Relaxed surfaces of La3Sc2Ga3O12 (Ia-3d)

Miller indices refer to the conventional cell with roughly a = 12.8 Å. A slab's termination, or an adsorbate's site, needn't be the most stable one. Unless it was free, the lattice is the bulk crystal's, which may come from another functional.

A (210) slab (48 Ga, 48 La, 192 O and 32 Sc atoms), relaxed in r2SCAN with the first 130 atoms held:
320
Lattice="12.8605 0 0 0 28.7568 0 0 0 27.0095" pbc="T T F"
O 8.39 0.427 11.429
O 3.625 4.048 11.377
O 1.255 10.003 11.401
O 10.901 14.806 11.429
O 2.805 18.426 11.377
O 5.175 24.382 11.401
Ga 0 8.627 11.476
La 6.43 8.627 11.476
La 0 23.005 11.476
Ga 6.43 23.005 11.476
O 5.747 6.261 11.697
O 8.963 8.129 11.685
O 0.683 20.639 11.697
O 10.328 22.507 11.685
O 7.686 10.737 11.768
O 11.605 25.115 11.768
O 12.45 4.304 12.146
O 0.683 6.995 12.063
O 6.84 18.682 12.146
O 5.747 21.373 12.063
O 12.45 1.447 12.244
La 1.608 2.876 12.195
Ga 4.823 2.876 12.195
La 8.038 2.876 12.195
Ga 11.253 2.876 12.195
La 3.215 6.47 12.195
Ga 9.645 6.47 12.195
Sc 3.215 10.065 12.195
Sc 9.645 10.065 12.195
La 3.215 13.66 12.195
Ga 9.645 13.66 12.195
O 6.84 15.826 12.244
Ga 1.608 17.254 12.195
La 4.823 17.254 12.195
Ga 8.038 17.254 12.195
La 11.253 17.254 12.195
La 3.215 20.849 12.195
Ga 9.645 20.849 12.195
Sc 3.215 24.443 12.195
Sc 9.645 24.443 12.195
La 3.215 28.038 12.195
Ga 9.645 28.038 12.195
O 5.747 13.135 12.327
O 0.683 27.514 12.327
O 11.605 9.393 12.622
O 7.686 23.771 12.622
O 10.328 12.001 12.705
O 0.683 13.869 12.693
O 8.963 26.38 12.705
O 5.747 28.247 12.693
La 0 11.503 12.914
Ga 6.43 11.503 12.914
Ga 0 25.881 12.914
La 6.43 25.881 12.914
O 3.625 1.704 13.012
O 8.39 5.324 12.961
O 5.175 10.126 12.989
O 2.805 16.082 13.012
O 10.901 19.702 12.961
O 1.255 24.505 12.989
O 6.02 3.693 13.367
O 2.532 11.634 13.438
O 0.41 18.072 13.367
O 3.898 26.013 13.438
O 10.055 2.925 13.623
Sc 0 5.751 13.633
Sc 6.43 5.751 13.633
O 10.901 6.545 13.571
O 2.805 8.578 13.642
O 9.235 17.303 13.623
Sc 0 20.13 13.633
Sc 6.43 20.13 13.633
O 8.39 20.924 13.571
O 3.625 22.956 13.642
O 1.96 4.957 13.694
O 4.471 19.336 13.694
O 8.963 14.247 13.827
O 10.328 28.625 13.827
O 6.84 7.81 13.898
O 12.45 22.188 13.898
O 7.686 1.376 14.277
O 4.471 6.179 14.305
O 9.235 9.799 14.253
O 11.605 15.755 14.277
O 1.96 20.557 14.305
O 10.055 24.178 14.253
La 0 0 14.352
Ga 6.43 0 14.352
Ga 0 14.378 14.352
La 6.43 14.378 14.352
O 1.255 2.11 14.643
O 7.113 12.012 14.572
O 3.898 13.88 14.561
O 5.175 16.488 14.643
O 12.178 26.391 14.572
O 2.532 28.259 14.561
O 12.178 12.746 14.939
O 7.113 27.124 14.939
O 0.41 10.055 15.021
O 6.02 24.434 15.021
Sc 3.215 1.438 15.071
Sc 9.645 1.438 15.071
Ga 3.215 5.032 15.071
La 9.645 5.032 15.071
O 0.41 7.199 15.12
Ga 1.608 8.627 15.071
La 4.823 8.627 15.071
Ga 8.038 8.627 15.071
La 11.253 8.627 15.071
Ga 3.215 12.222 15.071
La 9.645 12.222 15.071
Sc 3.215 15.816 15.071
Sc 9.645 15.816 15.071
Ga 3.215 19.411 15.071
La 9.645 19.411 15.071
O 6.02 21.577 15.12
La 1.608 23.005 15.071
Ga 4.823 23.005 15.071
La 8.038 23.005 15.071
Ga 11.253 23.005 15.071
Ga 3.215 26.6 15.071
La 9.645 26.6 15.071
O 12.178 4.508 15.202
O 7.113 18.887 15.202
O 5.175 0.766 15.498
O 1.255 15.144 15.498
O 3.898 3.374 15.58
O 7.113 5.242 15.569
O 2.532 17.752 15.58
O 12.178 19.62 15.569
O 4.486 7.873 7.93
O 1.944 22.251 7.93
O 8.111 9.453 8.004
O 11.179 23.832 8.004
O 9.509 6.04 8.082
Sc 6.251 8.654 8.139
Sc 0.074 8.889 8.138
O 3.568 11.708 8.076
O 9.782 20.419 8.082
Sc 0.179 23.032 8.139
Sc 6.356 23.267 8.138
O 2.863 26.087 8.076
O 8.799 2.764 8.22
O 12.407 10.69 8.221
O 10.492 17.142 8.22
O 6.884 25.068 8.221
O 3.834 2.413 8.62
La 6.537 2.773 8.58
O 11.688 4.182 8.62
O 1.864 9.021 8.61
O 10.005 12.742 8.624
O 2.597 16.791 8.62
La 12.754 17.152 8.58
O 7.602 18.561 8.62
O 4.567 23.399 8.61
O 9.285 27.12 8.624
O 7.137 0.642 8.956
Ga 12.661 2.761 9.04
O 5.169 4.832 8.989
O 12.153 15.02 8.956
Ga 6.629 17.139 9.04
O 1.261 19.21 8.989
O 12.117 1.111 9.084
Sc 9.616 4.384 9.143
O 7.174 15.489 9.084
Sc 9.675 18.762 9.143
La 9.53 0.732 9.178
Ga 3.241 7.89 9.204
La 9.457 7.874 9.181
La 1.737 11.542 9.221
La 9.761 15.11 9.178
Ga 3.189 22.268 9.204
La 9.833 22.252 9.181
La 4.693 25.92 9.221
La 8.092 11.483 9.295
La 11.199 25.861 9.295
Sc 3.319 4.304 9.386
Ga 4.788 11.56 9.382
Ga 11.231 11.623 9.376
O 6.112 12.803 9.418
Sc 3.111 18.683 9.386
Ga 1.642 25.938 9.382
Ga 8.06 26.001 9.376
O 0.318 27.181 9.418
Ga 3.371 0.988 9.532
O 7.011 7.342 9.47
O 5.873 10.035 9.513
Ga 3.059 15.366 9.532
O 12.28 21.72 9.47
O 0.558 24.414 9.513
O 2.474 6.202 9.692
O 3.957 20.58 9.692
O 1.278 3.569 9.778
O 12.199 8.08 9.757
O 5.153 17.947 9.778
O 7.092 22.459 9.757
Ga 6.399 5.682 10.04
O 1.989 14 10.022
Ga 0.031 20.06 10.04
O 4.441 28.378 10.022
La 12.708 5.678 10.106
La 6.583 20.056 10.106
O 7.676 4.364 10.156
O 10.109 10.367 10.202
O 11.615 18.743 10.156
O 9.182 24.745 10.202
O 12.509 12.334 10.526
O 6.782 26.712 10.526
Sc 6.481 0.009 10.702
O 1.97 0.846 10.686
O 10.399 5.868 10.656
Sc 6.498 14.301 10.67
Sc 12.81 14.387 10.702
O 4.461 15.224 10.686
O 8.892 20.247 10.656
Sc 12.792 28.68 10.67
O 10.084 2.827 10.79
O 9.207 17.205 10.79
O 3.591 11.594 10.869
O 8.396 13.61 10.866
O 2.839 25.973 10.869
O 10.895 27.988 10.866
O 5.951 2.073 11.007
O 3.809 8.435 10.96
O 0.479 16.451 11.007
O 2.621 22.813 10.96
Ga 0.048 2.894 15.794
Ga 6.382 17.272 15.794
La 6.393 2.928 15.86
O 9.251 7.458 15.942
O 4.426 11.072 15.881
La 0.037 17.306 15.86
O 10.04 21.836 15.942
O 2.004 25.45 15.881
O 11.597 1.596 15.989
O 7.693 15.975 15.989
O 8.942 3.044 16.298
O 6.938 9.451 16.299
O 10.349 17.423 16.298
O 12.353 23.829 16.299
O 1.907 12.251 16.422
O 4.523 26.629 16.422
O 2.751 8.729 16.513
Sc 6.381 11.554 16.548
O 3.679 23.107 16.513
Sc 0.05 25.932 16.548
O 10.86 10.594 16.611
Sc 12.851 11.456 16.562
O 9.906 14.337 16.565
O 8.431 24.972 16.611
Sc 6.44 25.835 16.562
O 9.384 28.716 16.565
O 2.618 5.605 16.773
O 5.977 13.594 16.753
O 3.812 19.984 16.773
O 0.453 27.972 16.753
O 5.165 7.228 17.118
O 1.265 21.606 17.118
O 2.922 1.22 17.207
La 0.095 5.708 17.169
Ga 6.338 5.778 17.211
O 3.508 15.599 17.207
La 6.335 20.086 17.169
Ga 0.092 20.157 17.211
O 8.396 11.907 17.309
O 10.894 26.286 17.309
O 0.827 3.514 17.358
O 5.603 17.892 17.358
Ga 7.875 0.088 17.476
Ga 11.416 14.467 17.476
O 10.353 5.177 17.649
O 11.564 7.818 17.634
O 8.938 19.555 17.649
O 7.726 22.197 17.634
Ga 9.396 10.473 17.695
La 1.576 14.19 17.738
Ga 9.894 24.851 17.695
La 4.854 28.569 17.738
O 6.747 1.423 17.764
Ga 9.832 3.431 17.85
La 3.15 3.509 17.828
O 5.37 4.309 17.76
O 12.543 15.802 17.764
Ga 9.458 17.81 17.85
La 3.281 17.888 17.828
O 1.06 18.687 17.76
Sc 9.489 7.157 17.9
Sc 3.216 7.393 17.881
O 12.34 12.977 17.876
Sc 9.802 21.535 17.9
Sc 3.214 21.771 17.881
O 6.951 27.355 17.876
Ga 4.746 14.302 18.014
Ga 1.685 28.681 18.014
La 11.478 0.324 18.132
La 3.353 10.832 18.111
La 7.813 14.702 18.132
La 3.077 25.211 18.111
O 0.721 10.295 18.171
O 5.709 24.674 18.171
O 7.632 6.57 18.282
Ga 0.191 8.634 18.297
O 5.692 10.868 18.314
O 11.659 20.949 18.282
Ga 6.24 23.013 18.297
O 0.738 25.246 18.314
La 6.36 8.753 18.634
O 8.967 9.04 18.638
La 0.07 23.131 18.634
O 10.324 23.419 18.638
O 1.269 7.235 18.653
O 3.454 13.161 18.658
O 5.162 21.614 18.653
O 2.976 27.539 18.658
O 10.212 2.102 18.888
O 9.079 16.48 18.888
O 0.514 0.715 19.114
O 4.021 8.726 19.073
O 5.916 15.094 19.114
O 2.409 23.104 19.073

A (210) slab (48 Ga, 48 La, 192 O and 32 Sc atoms), relaxed in r2SCAN with the first 124 atoms held:
320
Lattice="12.8605 0 0 0 28.7568 0 0 0 27.1427" pbc="T T F"
La 0 11.503 11.476
Ga 6.43 11.503 11.476
Ga 0 25.881 11.476
La 6.43 25.881 11.476
O 0.683 9.137 11.697
O 10.328 11.004 11.685
O 5.747 23.515 11.697
O 8.963 25.383 11.685
O 11.605 13.613 11.768
O 7.686 27.991 11.768
O 6.84 7.18 12.146
O 5.747 9.87 12.063
O 12.45 21.558 12.146
O 0.683 24.249 12.063
La 3.215 2.157 12.195
Ga 9.645 2.157 12.195
O 6.84 4.323 12.244
Ga 1.608 5.751 12.195
La 4.823 5.751 12.195
Ga 8.038 5.751 12.195
La 11.253 5.751 12.195
La 3.215 9.346 12.195
Ga 9.645 9.346 12.195
Sc 3.215 12.941 12.195
Sc 9.645 12.941 12.195
La 3.215 16.535 12.195
Ga 9.645 16.535 12.195
O 12.45 18.702 12.244
La 1.608 20.13 12.195
Ga 4.823 20.13 12.195
La 8.038 20.13 12.195
Ga 11.253 20.13 12.195
La 3.215 23.724 12.195
Ga 9.645 23.724 12.195
Sc 3.215 27.319 12.195
Sc 9.645 27.319 12.195
O 5.747 1.633 12.327
O 0.683 16.011 12.327
O 7.686 12.268 12.622
O 11.605 26.647 12.622
O 10.328 0.498 12.705
O 0.683 2.366 12.693
O 8.963 14.877 12.705
O 5.747 16.744 12.693
La 0 0 12.914
Ga 6.43 0 12.914
Ga 0 14.378 12.914
La 6.43 14.378 12.914
O 2.805 4.579 13.012
O 10.901 8.2 12.961
O 1.255 13.002 12.989
O 3.625 18.958 13.012
O 8.39 22.578 12.961
O 5.175 27.38 12.989
O 2.532 0.132 13.438
O 0.41 6.569 13.367
O 3.898 14.51 13.438
O 6.02 20.947 13.367
O 9.235 5.801 13.623
Sc 0 8.627 13.633
Sc 6.43 8.627 13.633
O 8.39 9.421 13.571
O 3.625 11.453 13.642
O 10.055 20.179 13.623
Sc 0 23.005 13.633
Sc 6.43 23.005 13.633
O 10.901 23.8 13.571
O 2.805 25.832 13.642
O 4.471 7.833 13.694
O 1.96 22.211 13.694
O 8.963 2.744 13.827
O 10.328 17.123 13.827
O 12.45 10.685 13.898
O 6.84 25.064 13.898
O 11.605 4.252 14.277
O 1.96 9.054 14.305
O 10.055 12.675 14.253
O 7.686 18.631 14.277
O 4.471 23.433 14.305
O 9.235 27.053 14.253
Ga 0 2.876 14.352
La 6.43 2.876 14.352
La 0 17.254 14.352
Ga 6.43 17.254 14.352
O 7.113 0.51 14.572
O 3.898 2.377 14.561
O 5.175 4.986 14.643
O 12.178 14.888 14.572
O 2.532 16.756 14.561
O 1.255 19.364 14.643
O 12.178 1.243 14.939
O 7.113 15.622 14.939
O 6.02 12.931 15.021
O 0.41 27.309 15.021
Ga 3.215 0.719 15.071
La 9.645 0.719 15.071
Sc 3.215 4.314 15.071
Sc 9.645 4.314 15.071
Ga 3.215 7.908 15.071
La 9.645 7.908 15.071
O 6.02 10.074 15.12
La 1.608 11.503 15.071
Ga 4.823 11.503 15.071
La 8.038 11.503 15.071
Ga 11.253 11.503 15.071
Ga 3.215 15.097 15.071
La 9.645 15.097 15.071
Sc 3.215 18.692 15.071
Sc 9.645 18.692 15.071
Ga 3.215 22.287 15.071
La 9.645 22.287 15.071
O 0.41 24.453 15.12
Ga 1.608 25.881 15.071
La 4.823 25.881 15.071
Ga 8.038 25.881 15.071
La 11.253 25.881 15.071
O 7.113 7.384 15.202
O 12.178 21.762 15.202
O 1.255 3.641 15.498
O 5.175 18.02 15.498
O 2.532 6.25 15.58
O 12.178 8.117 15.569
O 3.898 20.628 15.58
O 7.113 22.496 15.569
O 2.149 10.661 7.916
O 4.486 25.116 7.917
Sc 0.463 11.312 8.049
O 2.868 14.45 8.001
O 8.108 26.705 8.001
O 3.556 0.224 8.068
O 9.778 8.987 8.051
Sc 6.414 11.742 8.117
O 9.5 23.31 8.065
Sc 6.247 25.909 8.139
Sc 0.07 26.139 8.135
O 10.485 5.652 8.18
O 6.941 13.542 8.166
O 8.799 20.032 8.201
O 12.399 27.939 8.21
O 10 1.241 8.605
O 2.588 5.292 8.614
La 12.763 5.624 8.592
O 7.599 7.085 8.591
O 4.626 11.897 8.581
O 9.333 15.609 8.615
O 3.85 19.661 8.601
La 6.52 20.049 8.587
O 11.679 21.445 8.602
O 1.862 26.27 8.593
O 12.138 3.529 8.963
Ga 6.654 5.635 9.019
O 1.287 7.762 8.957
O 7.16 17.904 8.965
Ga 12.654 20.031 9.025
O 5.166 22.081 8.994
O 7.189 3.987 9.07
Sc 9.668 7.204 9.112
O 0.346 12.93 9.142
O 12.136 18.366 9.093
Sc 9.614 21.68 9.131
La 1.73 0.035 9.226
La 9.753 3.571 9.184
La 4.697 14.4 9.22
La 9.528 18.087 9.183
Ga 3.242 25.145 9.195
La 9.456 25.151 9.189
La 9.712 10.612 9.347
Ga 3.346 10.752 9.272
Ga 1.625 14.41 9.284
Ga 8.088 14.482 9.338
La 8.078 28.736 9.308
Ga 4.78 0.068 9.373
Ga 11.222 0.116 9.363
O 6.106 1.309 9.414
Sc 3.122 7.148 9.38
O 12.317 10.248 9.359
O 0.382 15.723 9.43
Sc 3.306 21.567 9.384
Ga 3.053 3.857 9.529
La 11.213 14.615 9.523
Ga 3.417 18.248 9.537
O 7.012 24.593 9.462
O 5.866 27.298 9.498
O 5.163 6.449 9.734
O 4.032 9.068 9.698
O 7.121 10.942 9.746
O 2.465 23.448 9.67
O 1.276 20.813 9.761
O 12.194 25.324 9.75
O 1.969 2.506 10.008
Ga 0.053 8.545 10.048
O 4.448 16.836 9.995
Ga 6.395 22.942 10.047
O 11.598 7.285 10.093
La 6.533 8.51 10.138
O 9.273 13.189 10.084
O 7.667 21.61 10.14
La 12.71 22.941 10.12
O 10.103 27.616 10.182
O 12.496 0.848 10.503
O 6.813 15.185 10.479
O 8.913 8.802 10.61
O 10.385 23.112 10.643
Sc 6.496 2.795 10.688
Sc 12.803 2.883 10.729
O 4.464 3.731 10.659
O 9.179 5.77 10.741
Sc 0.009 17.259 10.707
Sc 6.498 17.26 10.707
O 1.999 18.098 10.675
O 8.407 2.114 10.841
O 2.79 14.405 10.79
O 10.098 20.056 10.769
O 3.579 0.09 10.854
O 2.558 11.339 10.88
O 10.941 16.487 10.883
O 3.807 25.683 10.943
O 0.484 4.973 10.971
O 5.93 19.306 10.988
O 10.877 3.337 11.44
O 2.822 6.928 11.353
O 5.178 12.854 11.36
O 8.418 17.682 11.433
O 3.6 21.286 11.369
O 1.239 27.242 11.395
Ga 6.393 5.788 15.763
O 2.007 13.942 15.839
Ga 0.042 20.143 15.803
O 7.673 4.469 15.858
La 12.78 5.805 15.92
O 10.023 10.384 15.907
La 6.393 20.173 15.905
O 9.256 24.7 15.932
O 4.434 28.323 15.866
O 11.593 18.842 15.958
O 10.319 5.893 16.151
O 12.291 12.423 16.267
O 8.944 20.295 16.283
O 6.904 26.663 16.284
O 1.914 0.736 16.417
O 4.547 15.123 16.377
O 3.64 11.477 16.485
O 9.359 17.218 16.536
O 2.756 25.965 16.5
Sc 6.408 0.101 16.574
O 9.85 2.836 16.612
O 4.051 8.418 16.632
O 8.452 13.518 16.569
Sc 6.445 14.302 16.586
Sc 0.064 14.423 16.563
O 10.909 27.792 16.594
Sc 0.006 28.698 16.583
O 0.452 16.496 16.702
O 5.998 2.111 16.752
O 2.612 22.842 16.768
O 1.08 10.204 16.967
O 5.156 24.46 17.114
O 8.43 0.262 17.194
O 3.519 4.083 17.183
La 6.457 8.56 17.224
O 2.922 18.466 17.195
La 0.1 22.959 17.18
Ga 6.333 23.026 17.216
O 10.887 14.874 17.307
O 5.782 6.301 17.433
O 0.82 20.752 17.363
Ga 11.384 2.878 17.492
Ga 0.038 8.561 17.474
Ga 7.869 17.33 17.485
O 9.143 8.167 17.562
O 7.666 10.738 17.595
O 10.362 22.401 17.639
O 11.574 25.044 17.635
La 1.593 2.702 17.729
Ga 9.894 13.424 17.705
La 4.837 17.017 17.746
Ga 9.448 27.654 17.674
O 12.549 4.18 17.752
La 3.448 6.432 17.85
O 6.745 18.668 17.768
La 3.142 20.747 17.832
Ga 9.843 20.657 17.843
O 5.373 21.543 17.756
O 12.333 1.404 17.89
Sc 2.971 9.954 17.858
Sc 9.797 10.092 17.893
O 6.955 15.837 17.886
Sc 9.49 24.382 17.902
Sc 3.222 24.649 17.887
Ga 4.794 2.809 18.021
Ga 10.249 6.591 17.954
O 12.057 6.942 17.998
Ga 1.686 17.133 17.999
O 5.674 13.13 18.13
La 3.09 13.546 18.076
La 11.476 17.516 18.12
La 3.372 28.11 18.112
La 7.829 3.838 18.182
O 1.84 8.062 18.183
O 0.744 27.521 18.172
Ga 6.094 11.427 18.258
O 0.774 13.785 18.295
O 7.638 23.796 18.278
Ga 0.195 25.872 18.304
O 5.703 28.114 18.311
O 11.646 9.661 18.372
O 3.493 1.651 18.644
O 5.087 9.999 18.62
La 0.036 11.638 18.64
O 2.979 15.986 18.601
La 6.369 26.013 18.62
O 8.995 26.245 18.642
O 10.278 12.024 18.674
O 1.273 24.468 18.657
O 9.282 5.363 18.834
O 10.198 19.306 18.857
O 2.37 11.499 18.997
O 5.866 3.706 19.143
O 0.508 17.92 19.096
O 4.032 25.974 19.067

A (211) slab (24 Ga, 24 La, 96 O and 16 Sc atoms), relaxed in r2SCAN with the first 58 atoms held:
160
Lattice="11.1375 0 0 0 18.1874 0 0 0 26.1405" pbc="T T F"
O 5.001 11.965 11.582
O 10.57 15.316 11.582
La 0.928 2.273 11.657
Sc 3.712 4.547 11.657
Sc 9.281 4.547 11.657
La 6.497 6.82 11.657
La 0.928 11.367 11.657
O 7.992 11.965 11.732
Sc 3.712 13.641 11.657
Sc 9.281 13.641 11.657
O 2.424 15.316 11.732
La 6.497 15.914 11.657
O 10.637 0.193 12.236
O 5.068 8.901 12.236
La 8.353 1.137 12.313
La 2.784 7.957 12.313
Ga 8.353 10.23 12.313
Ga 2.784 17.051 12.313
O 3.212 2.678 12.513
O 8.781 6.415 12.513
O 10.164 9.866 12.57
O 4.595 17.415 12.57
O 11.044 4.354 12.811
O 5.475 4.74 12.811
O 6.069 1.676 13.092
O 0.5 7.418 13.092
O 2.424 12.738 13.07
O 10.57 12.868 13.145
O 5.001 14.413 13.145
O 7.992 14.543 13.07
O 8.307 3.451 13.182
O 2.739 5.643 13.182
O 1.762 9.997 13.538
O 7.331 17.285 13.538
Ga 6.497 3.41 13.625
Ga 0.928 5.684 13.625
La 6.497 12.504 13.625
La 0.928 14.777 13.625
O 7.331 10.189 13.872
O 1.762 17.092 13.872
O 0.974 1.869 14.095
O 6.543 7.225 14.095
Sc 0 0 14.282
Sc 5.569 0 14.282
Ga 2.784 2.273 14.282
Ga 8.353 6.82 14.282
Sc 0 9.094 14.282
Sc 5.569 9.094 14.282
Ga 2.784 11.367 14.282
Ga 8.353 15.914 14.282
O 4.595 10.962 14.468
O 10.164 16.319 14.468
O 9.375 1.096 14.692
O 3.806 7.998 14.692
La 10.209 3.41 14.938
La 4.641 5.684 14.938
Ga 10.209 12.504 14.938
Ga 4.641 14.777 14.938
O 1.07 4.9 8.002
O 7.545 16.385 8.046
O 7.358 3.794 8.118
O 4.315 5.3 8.071
O 1.988 10.868 8.06
O 8.968 0.953 8.218
La 2.943 3.643 8.247
O 4.647 12.741 8.172
O 10.224 14.556 8.163
La 8.343 5.711 8.405
O 3.621 8.254 8.548
Ga 3.107 12.067 8.637
Ga 8.68 15.205 8.642
O 8.334 10.971 8.722
O 2.77 16.323 8.716
O 9.022 7.916 8.842
O 3.4 1.276 8.865
Ga 4.557 6.798 8.998
Sc 2.032 9.117 9.028
Sc 7.511 18.115 9.01
Sc 1.889 0.053 9.152
O 0.712 1.765 9.223
Ga 10.066 1.876 9.176
O 6.422 7.224 9.184
Sc 7.415 9.056 9.171
Ga 9.979 11.212 9.304
Ga 4.411 16.056 9.293
La 6.445 12.475 9.462
La 0.879 14.81 9.458
O 0.193 17.081 9.549
Ga 0.923 5.582 9.641
O 5.788 10.229 9.579
Ga 6.609 3.422 9.707
O 0.002 9.935 9.833
O 5.569 17.352 9.789
O 10.221 5.554 10.134
O 4.818 3.495 10.239
O 1.315 7.365 10.187
O 2.407 12.928 10.166
O 7.978 14.373 10.177
O 6.95 1.627 10.269
O 10.522 12.643 10.302
O 4.961 14.649 10.309
O 1.972 4.296 10.583
O 7.536 4.824 10.621
O 8.43 17.379 10.737
O 9.735 2.631 10.844
La 10.205 7.903 10.85
O 2.82 9.931 10.815
La 4.613 1.218 10.861
O 4.221 6.453 10.93
Ga 4.665 10.221 10.99
Ga 10.26 17.044 10.998
O 2.304 0.188 11.155
O 7.887 8.906 11.154
O 3.796 0.895 15.009
O 9.395 8.189 15.04
O 6.071 3.717 15.407
O 0.532 5.358 15.448
O 8.425 12.533 15.407
O 2.856 14.763 15.402
O 3.168 3.607 15.574
O 10.633 10.798 15.62
O 5.07 16.476 15.63
O 8.757 5.57 15.664
O 5.54 13.455 15.889
O 11.116 13.811 15.898
O 2.428 11.907 15.997
O 7.996 15.395 16.004
O 6.511 0.691 16.104
O 0.873 8.356 16.128
La 2.732 17.104 16.142
La 8.278 10.249 16.155
Ga 8.354 1.094 16.268
Ga 2.753 8.035 16.251
O 6.055 9.161 16.347
O 0.461 0.016 16.358
Sc 1.905 4.611 16.644
O 8.679 2.856 16.691
O 2.89 6.285 16.838
La 10.239 6.94 16.776
Sc 7.25 4.287 16.911
La 4.711 11.197 16.916
Sc 7.296 13.526 16.901
Sc 1.739 13.809 16.896
La 10.28 16.127 16.923
La 4.804 2.162 16.953
O 6.118 6.084 16.981
Ga 6.778 7.681 17.123
Ga 1.2 1.419 17.249
O 0.674 3.11 17.228
O 3.142 9.452 17.374
O 8.749 17.853 17.403
La 1.136 10.649 17.471
O 6.896 11.622 17.472
O 1.317 15.696 17.457
La 6.715 16.701 17.48
O 8.427 8.142 17.689
O 2.825 0.895 17.755
O 6.122 3.354 18.147
O 1.631 12.52 18.388
O 7.156 14.79 18.388
